Relaxed crystal structures

Zr27VTe26 (P-6m2), relaxed in r2SCAN:
{"group": "P-6m2", "cell": {"a": 11.392, "c": 11.644}, "sites": [["Zr", "3j", 0.1112, 0.8888, 0], ["Zr", "3j", 0.4444, 0.5556, 0], ["Zr", "3j", 0.7775, 0.2225, 0], ["Zr", "6n", 0.1088, 0.8912, 0.3326], ["Zr", "6n", 0.445, 0.555, 0.3346], ["Zr", "6n", 0.7781, 0.2219, 0.3335], ["V", "1b", 0, 0, 0.5], ["Te", "1d", "1/3", "2/3", 0.5], ["Te", "1f", "2/3", "1/3", 0.5], ["Te", "2g", 0, 0, 0.1643], ["Te", "2h", "1/3", "2/3", 0.1677], ["Te", "2i", "2/3", "1/3", 0.1671], ["Te", "6m", 0.0007, 0.3307, 0.5], ["Te", "12o", 0, 0.3333, 0.1665]]}

Zr27PTe26 (P-6m2), relaxed in r2SCAN:
{"group": "P-6m2", "cell": {"a": 11.391, "c": 11.565}, "sites": [["Zr", "3j", 0.1114, 0.8886, 0], ["Zr", "3j", 0.445, 0.555, 0], ["Zr", "3j", 0.7785, 0.2215, 0], ["Zr", "6n", 0.1044, 0.8956, 0.3416], ["Zr", "6n", 0.4446, 0.5554, 0.3338], ["Zr", "6n", 0.7775, 0.2225, 0.3331], ["P", "1b", 0, 0, 0.5], ["Te", "1d", "1/3", "2/3", 0.5], ["Te", "1f", "2/3", "1/3", 0.5], ["Te", "2g", 0, 0, 0.1647], ["Te", "2h", "1/3", "2/3", 0.1672], ["Te", "2i", "2/3", "1/3", 0.1655], ["Te", "6m", 0.3332, 0.0011, 0.5], ["Te", "12o", 0.001, 0.3319, 0.1685]]}

MnZr27Te26 (P-6m2), relaxed in r2SCAN:
{"group": "P-6m2", "cell": {"a": 11.392, "c": 11.637}, "sites": [["Mn", "1a", 0, 0, 0], ["Zr", "3k", 0.1105, 0.8895, 0.5], ["Zr", "3k", 0.4444, 0.5556, 0.5], ["Zr", "3k", 0.7776, 0.2224, 0.5], ["Zr", "6n", 0.1094, 0.8906, 0.1661], ["Zr", "6n", 0.4451, 0.5549, 0.1654], ["Zr", "6n", 0.7782, 0.2218, 0.1666], ["Te", "1c", "1/3", "2/3", 0], ["Te", "1e", "2/3", "1/3", 0], ["Te", "2g", 0, 0, 0.3333], ["Te", "2h", "1/3", "2/3", 0.3322], ["Te", "2i", "2/3", "1/3", 0.3329], ["Te", "6l", 0.0005, 0.3308, 0], ["Te", "12o", 0.0002, 0.3332, 0.3336]]}

MnZr27Te26 (P-6m2), no spin, relaxed in r2SCAN:
{"group": "P-6m2", "cell": {"a": 11.409, "c": 11.588}, "sites": [["Mn", "1a", 0, 0, 0], ["Zr", "3k", 0.1115, 0.8885, 0.5], ["Zr", "3k", 0.4451, 0.5549, 0.5], ["Zr", "3k", 0.7782, 0.2218, 0.5], ["Zr", "6n", 0.1016, 0.8984, 0.1554], ["Zr", "6n", 0.4451, 0.5549, 0.1661], ["Zr", "6n", 0.778, 0.222, 0.1667], ["Te", "1c", "1/3", "2/3", 0], ["Te", "1e", "2/3", "1/3", 0], ["Te", "2g", 0, 0, 0.3387], ["Te", "2h", "1/3", "2/3", 0.3319], ["Te", "2i", "2/3", "1/3", 0.3337], ["Te", "6l", -0.0001, 0.3328, 0], ["Te", "12o", 0.0006, 0.3314, 0.332]]}

Zr14Te13 (P-6m2), no spin, relaxed in r2SCAN:
{"group": "P-6m2", "cell": {"a": 11.416, "c": 11.638}, "sites": [["Zr", "3j", 0.1097, 0.8903, 0], ["Zr", "3j", 0.4441, 0.5559, 0], ["Zr", "3j", 0.777, 0.223, 0], ["Zr", "6n", 0.1126, 0.8874, 0.3323], ["Zr", "6n", 0.4449, 0.5551, 0.3342], ["Zr", "6n", 0.7787, 0.2213, 0.3336], ["Zr", "1b", 0, 0, 0.5], ["Te", "1d", "1/3", "2/3", 0.5], ["Te", "1f", "2/3", "1/3", 0.5], ["Te", "2g", 0, 0, 0.1684], ["Te", "2h", "1/3", "2/3", 0.1678], ["Te", "2i", "2/3", "1/3", 0.1683], ["Te", "6m", 0.0005, 0.332, 0.5], ["Te", "12o", -0.0004, 0.3335, 0.1652]]}

Zr27SbTe26 (P-6m2), no spin, relaxed in r2SCAN:
{"group": "P-6m2", "cell": {"a": 11.416, "c": 11.612}, "sites": [["Zr", "3j", 0.1111, 0.8889, 0], ["Zr", "3j", 0.4446, 0.5554, 0], ["Zr", "3j", 0.7778, 0.2222, 0], ["Zr", "6n", 0.1104, 0.8896, 0.334], ["Zr", "6n", 0.4446, 0.5554, 0.3336], ["Zr", "6n", 0.7777, 0.2223, 0.3333], ["Sb", "1b", 0, 0, 0.5], ["Te", "1d", "1/3", "2/3", 0.5], ["Te", "1f", "2/3", "1/3", 0.5], ["Te", "2g", 0, 0, 0.1663], ["Te", "2h", "1/3", "2/3", 0.1669], ["Te", "2i", "2/3", "1/3", 0.1666], ["Te", "6m", 0.3329, 0.0001, 0.5], ["Te", "12o", 0.0001, 0.3332, 0.1667]]}

Zr27VTe26 (P-6m2), relaxed in PBEsol:
{"group": "P-6m2", "cell": {"a": 11.177, "c": 11.599}, "sites": [["Zr", "3j", 0.1115, 0.8885, 0], ["Zr", "3j", 0.4443, 0.5557, 0], ["Zr", "3j", 0.7777, 0.2223, 0], ["Zr", "6n", 0.1077, 0.8923, 0.3336], ["Zr", "6n", 0.4451, 0.5549, 0.3346], ["Zr", "6n", 0.7781, 0.2219, 0.3333], ["V", "1b", 0, 0, 0.5], ["Te", "1d", "1/3", "2/3", 0.5], ["Te", "1f", "2/3", "1/3", 0.5], ["Te", "2g", 0, 0, 0.1635], ["Te", "2h", "1/3", "2/3", 0.1682], ["Te", "2i", "2/3", "1/3", 0.1669], ["Te", "6m", 0.0004, 0.3305, 0.5], ["Te", "12o", 0.0002, 0.3331, 0.1668]]}

Zr27TiTe26 (P-6m2), relaxed in r2SCAN:
{"group": "P-6m2", "cell": {"a": 11.39, "c": 11.663}, "sites": [["Zr", "3j", 0.1109, 0.8891, 0], ["Zr", "3j", 0.444, 0.556, 0], ["Zr", "3j", 0.777, 0.223, 0], ["Zr", "6n", 0.1103, 0.8897, 0.331], ["Zr", "6n", 0.4451, 0.5549, 0.3347], ["Zr", "6n", 0.7783, 0.2217, 0.3334], ["Ti", "1b", 0, 0, 0.5], ["Te", "1d", "1/3", "2/3", 0.5], ["Te", "1f", "2/3", "1/3", 0.5], ["Te", "2g", 0, 0, 0.1651], ["Te", "2h", "1/3", "2/3", 0.1682], ["Te", "2i", "2/3", "1/3", 0.1677], ["Te", "6m", 0.0005, 0.3303, 0.5], ["Te", "12o", 0.334, 0.0004, 0.1658]]}

CrZr27Te26 (Amm2), relaxed in r2SCAN:
{"group": "Amm2", "cell": {"a": 11.664, "b": 11.421, "c": 19.632}, "sites": [["Cr", "2a", 0, 0, 0], ["Zr", "2b", 0.5, 0, 0.1211], ["Zr", "2b", 0.5, 0, 0.4542], ["Zr", "2b", 0.5, 0, 0.7885], ["Zr", "4c", 0.1655, 0, 0.4556], ["Zr", "4c", 0.1655, 0, 0.116], ["Zr", "4c", 0.1664, 0, 0.7898], ["Zr", "4e", 0.5, 0.1659, 0.2876], ["Zr", "4e", 0.5, 0.1667, 0.6228], ["Zr", "4e", 0.5, 0.1677, 0.955], ["Zr", "8f", 0.1649, 0.1679, 0.288], ["Zr", "8f", 0.1668, 0.1663, 0.6216], ["Zr", "8f", 0.1708, 0.168, 0.957], ["Te", "2a", 0, 0, 0.3435], ["Te", "2a", 0, 0, 0.6779], ["Te", "4c", 0.3318, 0, 0.3432], ["Te", "4c", 0.3329, 0, 0.6778], ["Te", "4c", 0.3355, 0, 0.0095], ["Te", "4d", 0, 0.1647, 0.1747], ["Te", "4d", 0, 0.1657, 0.8472], ["Te", "4d", 0, 0.1689, 0.5104], ["Te", "8f", 0.3322, 0.1657, 0.1764], ["Te", "8f", 0.3339, 0.1675, 0.8435], ["Te", "8f", 0.3349, 0.165, 0.5109]]}

HfZr27Te26 (Amm2), relaxed in r2SCAN:
{"group": "Amm2", "cell": {"a": 11.689, "b": 11.47, "c": 19.582}, "sites": [["Hf", "2a", 0, 0, 0], ["Zr", "2b", 0.5, 0, 0.1497], ["Zr", "2b", 0.5, 0, 0.4836], ["Zr", "2b", 0.5, 0, 0.8177], ["Zr", "4c", 0.1614, 0, 0.1435], ["Zr", "4c", 0.1653, 0, 0.8203], ["Zr", "4c", 0.1661, 0, 0.4854], ["Zr", "4e", 0.5, 0.1643, 0.3155], ["Zr", "4e", 0.5, 0.1667, 0.6543], ["Zr", "4e", 0.5, 0.168, 0.9844], ["Zr", "8f", 0.1658, 0.167, 0.3175], ["Zr", "8f", 0.1669, 0.1665, 0.6517], ["Zr", "8f", 0.1762, 0.1751, 0.9847], ["Te", "2a", 0, 0, 0.3731], ["Te", "2a", 0, 0, 0.7077], ["Te", "4c", 0.3322, 0, 0.3725], ["Te", "4c", 0.3321, 0, 0.7078], ["Te", "4c", 0.3352, 0, 0.0382], ["Te", "4d", 0, 0.1647, 0.204], ["Te", "4d", 0, 0.1684, 0.5403], ["Te", "4d", 0, 0.168, 0.8756], ["Te", "8f", 0.3311, 0.1641, 0.2048], ["Te", "8f", 0.3355, 0.1684, 0.8715], ["Te", "8f", 0.3376, 0.163, 0.5418]]}

HfZr27Te26 (Amm2), no spin, relaxed in r2SCAN:
{"group": "Amm2", "cell": {"a": 11.694, "b": 11.433, "c": 19.616}, "sites": [["Hf", "2a", 0, 0, -0.0008], ["Zr", "2b", 0.5, 0, 0.1498], ["Zr", "2b", 0.5, 0, 0.4838], ["Zr", "2b", 0.5, 0, 0.8171], ["Zr", "4c", 0.1581, 0, 0.1439], ["Zr", "4c", 0.1653, 0, 0.8196], ["Zr", "4c", 0.166, 0, 0.4855], ["Zr", "4e", 0.5, 0.1643, 0.3152], ["Zr", "4e", 0.5, 0.1669, 0.654], ["Zr", "4e", 0.5, 0.167, 0.9845], ["Zr", "8f", 0.1659, 0.1673, 0.3177], ["Zr", "8f", 0.1668, 0.1668, 0.6515], ["Zr", "8f", 0.1757, 0.1734, 0.9841], ["Te", "2a", 0, 0, 0.3733], ["Te", "2a", 0, 0, 0.7074], ["Te", "4c", 0.3323, 0, 0.3727], ["Te", "4c", 0.3321, 0, 0.7074], ["Te", "4c", 0.3343, 0, 0.0388], ["Te", "4d", 0, 0.1654, 0.2047], ["Te", "4d", 0, 0.1695, 0.5401], ["Te", "4d", 0, 0.1676, 0.8754], ["Te", "8f", 0.3309, 0.1637, 0.2048], ["Te", "8f", 0.3357, 0.1682, 0.8715], ["Te", "8f", 0.3375, 0.1637, 0.5417]]}

Zr27AsTe26 (P-6m2), relaxed in r2SCAN:
{"group": "P-6m2", "cell": {"a": 11.397, "c": 11.579}, "sites": [["Zr", "3j", 0.1113, 0.8887, 0], ["Zr", "3j", 0.4449, 0.5551, 0], ["Zr", "3j", 0.7783, 0.2217, 0], ["Zr", "6n", 0.1063, 0.8937, 0.3389], ["Zr", "6n", 0.4446, 0.5554, 0.3338], ["Zr", "6n", 0.7776, 0.2224, 0.3332], ["As", "1b", 0, 0, 0.5], ["Te", "1d", "1/3", "2/3", 0.5], ["Te", "1f", "2/3", "1/3", 0.5], ["Te", "2g", 0, 0, 0.1653], ["Te", "2h", "1/3", "2/3", 0.1671], ["Te", "2i", "2/3", "1/3", 0.1659], ["Te", "6m", 0.3329, 0.0008, 0.5], ["Te", "12o", 0.0008, 0.3324, 0.168]]}
